Relaxed surfaces of NbRh (Pmma)

Miller indices refer to the conventional cell with roughly a = 4.5 Å, b = 2.8 Å, c = 4.8 Å. A slab's termination, or an adsorbate's site, needn't be the most stable one. Unless it was free, the lattice is the bulk crystal's, which may come from another functional.

A (100) slab (4 Nb and 4 Rh atoms), relaxed in RPBE:
8
Lattice="2.8532 0 0 0 4.9462 0 0 0 21.6752" pbc="T T F"
Rh 1.427 3.444 7.41
Nb 0 1.018 7.531
Nb 0 4.01 9.623
Rh 1.427 1.55 9.738
Rh 1.427 3.396 11.937
Nb 0 0.936 12.052
Nb 0 3.929 14.144
Rh 1.427 1.503 14.265

A (100) slab with H added as an adsorbate (1 H, 16 Nb and 16 Rh atoms), relaxed in RPBE with the first 16 atoms held:
33
Lattice="5.7064 4.9462 0 -5.7064 4.9462 0 0 0 21.6752" pbc="T T F"
Rh -1.427 3.444 6.16
Rh 1.427 3.444 6.16
Rh -1.427 8.39 6.16
Rh 1.427 8.39 6.16
Nb 0 1.018 6.281
Nb -2.853 5.964 6.281
Nb 0 5.964 6.281
Nb 2.853 5.964 6.281
Nb -2.853 4.01 8.373
Nb 0 4.01 8.373
Nb 2.853 4.01 8.373
Nb 0 8.956 8.373
Rh -1.427 1.55 8.488
Rh 1.427 1.55 8.488
Rh -1.427 6.496 8.488
Rh 1.427 6.496 8.488
Rh -1.42 3.396 10.676
Rh 1.427 3.392 10.695
Rh -1.434 8.342 10.676
Rh 1.427 8.324 10.708
Nb 0.001 0.931 10.774
Nb -2.854 5.878 10.774
Nb -0.005 5.874 10.812
Nb 2.858 5.874 10.812
Nb -2.794 3.927 12.855
Nb 0.071 3.929 12.946
Nb 2.782 3.929 12.946
Nb -0.059 8.873 12.855
Rh 1.427 1.438 12.991
Rh -1.419 1.507 13
Rh -1.434 6.453 13
Rh 1.427 6.532 13.05
H 1.427 4.98 14.107

A (100) slab with H added as an adsorbate (1 H, 16 Nb and 16 Rh atoms), relaxed in RPBE with the first 16 atoms held:
33
Lattice="5.7064 4.9462 0 -5.7064 4.9462 0 0 0 21.6752" pbc="T T F"
Rh -1.427 3.444 6.16
Rh 1.427 3.444 6.16
Rh -1.427 8.39 6.16
Rh 1.427 8.39 6.16
Nb 0 1.018 6.281
Nb -2.853 5.964 6.281
Nb 0 5.964 6.281
Nb 2.853 5.964 6.281
Nb -2.853 4.01 8.373
Nb 0 4.01 8.373
Nb 2.853 4.01 8.373
Nb 0 8.956 8.373
Rh -1.427 1.55 8.488
Rh 1.427 1.55 8.488
Rh -1.427 6.496 8.488
Rh 1.427 6.496 8.488
Rh -1.427 3.401 10.689
Rh 1.422 3.399 10.677
Rh -1.427 8.343 10.671
Rh 1.431 8.346 10.677
Nb -0.014 0.939 10.812
Nb -2.866 5.893 10.796
Nb 0.013 5.893 10.796
Nb 2.868 5.886 10.812
Nb -2.816 3.924 12.935
Nb -0.038 3.924 12.935
Nb 2.837 3.91 12.873
Nb 0.017 8.856 12.873
Rh 1.445 1.455 13.022
Rh 1.408 6.402 13.022
Rh -1.427 6.464 12.997
Rh -1.427 1.332 13.118
H -1.427 3.032 14.085

A (100) slab with H added as an adsorbate (1 H, 16 Nb and 16 Rh atoms), relaxed in RPBE with the first 16 atoms held:
33
Lattice="5.7064 4.9462 0 -5.7064 4.9462 0 0 0 21.6752" pbc="T T F"
Rh -1.427 3.444 6.16
Rh 1.427 3.444 6.16
Rh -1.427 8.39 6.16
Rh 1.427 8.39 6.16
Nb 0 1.018 6.281
Nb -2.853 5.964 6.281
Nb 0 5.964 6.281
Nb 2.853 5.964 6.281
Nb -2.853 4.01 8.373
Nb 0 4.01 8.373
Nb 2.853 4.01 8.373
Nb 0 8.956 8.373
Rh -1.427 1.55 8.488
Rh 1.427 1.55 8.488
Rh -1.427 6.496 8.488
Rh 1.427 6.496 8.488
Rh -1.423 3.398 10.689
Rh 1.423 3.398 10.689
Rh -1.423 8.352 10.677
Rh 1.423 8.352 10.677
Nb 0 0.957 10.827
Nb -2.853 5.899 10.802
Nb 0 5.88 10.786
Nb 2.853 5.899 10.802
Nb -2.838 3.944 12.87
Nb 2.838 3.944 12.87
Nb 0 3.998 12.913
Nb 0 8.883 12.898
Rh -1.437 6.472 13.004
Rh 1.437 6.472 13.004
Rh -1.413 1.532 13.063
Rh 1.413 1.532 13.063
H 0 0.764 14.019
